Relaxed surfaces of Nb3C4 (Pm-3m)

Miller indices refer to the conventional cell with roughly a = 4.4 Å. A slab's termination, or an adsorbate's site, needn't be the most stable one. Unless it was free, the lattice is the bulk crystal's, which may come from another functional.

A (211) slab (24 C and 18 Nb atoms), relaxed in r2SCAN:
42
Lattice="6.243 0 0 0 7.6461 0 0 0 25.5933" pbc="T T F"
C 3.308 4.546 7.59
C 3.458 5.867 7.634
Nb 4.793 7.485 7.607
C 0.114 6.5 8.326
Nb 3.151 2.665 8.461
C 1.154 2.949 8.876
C 4.632 1.171 9.058
Nb 1.653 5.286 9.169
Nb 4.858 5.092 9.297
C 0.16 3.582 9.513
C 3.259 3.821 10.173
Nb 6.196 7.571 10.2
C 1.707 6.474 10.841
C 4.828 6.31 10.981
Nb 4.688 2.46 11.104
Nb 1.68 2.635 11.191
Nb 3.187 5.107 11.846
C 0.074 1.282 11.886
C 3.178 1.295 11.883
Nb 1.648 0.007 12.71
C 4.724 3.779 12.814
C 1.602 3.867 12.779
Nb 4.769 7.639 12.883
Nb 0.066 2.539 13.747
C 0.057 6.351 13.71
C 3.196 6.364 13.707
Nb 4.802 5.011 14.403
Nb 1.567 5.186 14.49
C 1.706 1.336 14.612
C 4.828 1.172 14.752
Nb 3.074 0.075 15.393
C 0.137 3.825 15.421
C 3.282 4.064 16.08
Nb 1.736 2.555 16.296
Nb 4.774 2.36 16.424
C 1.511 6.475 16.535
C 4.275 4.697 16.717
Nb 0.029 4.981 17.132
C 3.236 1.146 17.268
Nb 1.671 0.161 17.987
C 0.336 1.779 17.959
C 0.186 3.1 18.003

A (211) slab (24 C and 18 Nb atoms), relaxed in r2SCAN with the first 21 atoms held:
42
Lattice="6.243 0 0 0 7.6461 0 0 0 26.4944" pbc="T T F"
C 1.561 1.274 10.994
C 4.682 1.274 10.994
Nb 1.561 5.097 10.994
Nb 4.682 5.097 10.994
Nb 0 0 11.896
C 0 3.823 11.896
C 3.122 3.823 11.896
Nb 1.561 2.549 12.797
Nb 4.682 2.549 12.797
C 1.561 6.372 12.797
C 4.682 6.372 12.797
C 0 1.274 13.698
C 3.122 1.274 13.698
Nb 3.122 5.097 13.698
Nb 1.561 0 14.599
Nb 4.682 0 14.599
C 1.561 3.823 14.599
C 4.682 3.823 14.599
Nb 0 2.549 15.5
C 0 6.372 15.5
C 3.122 6.372 15.5
Nb 0 4.661 8.417
C 0 6.809 8.421
C 1.526 3.73 9.224
C 4.717 3.73 9.224
Nb 1.67 0.053 9.399
Nb 4.573 0.052 9.399
C 0 6.35 9.9
C 3.121 6.411 9.989
Nb 3.122 2.666 10.109
Nb 1.479 5.079 16.209
Nb 4.764 5.079 16.21
C 1.522 1.233 16.519
C 4.721 1.233 16.519
Nb 3.122 0.094 17.302
C 0 4.045 17.515
C 3.122 4.233 17.807
C 3.122 5.562 17.851
Nb 1.679 2.557 18.053
Nb 4.565 2.557 18.053
C 0 3.465 18.802
C 3.122 1.371 18.885
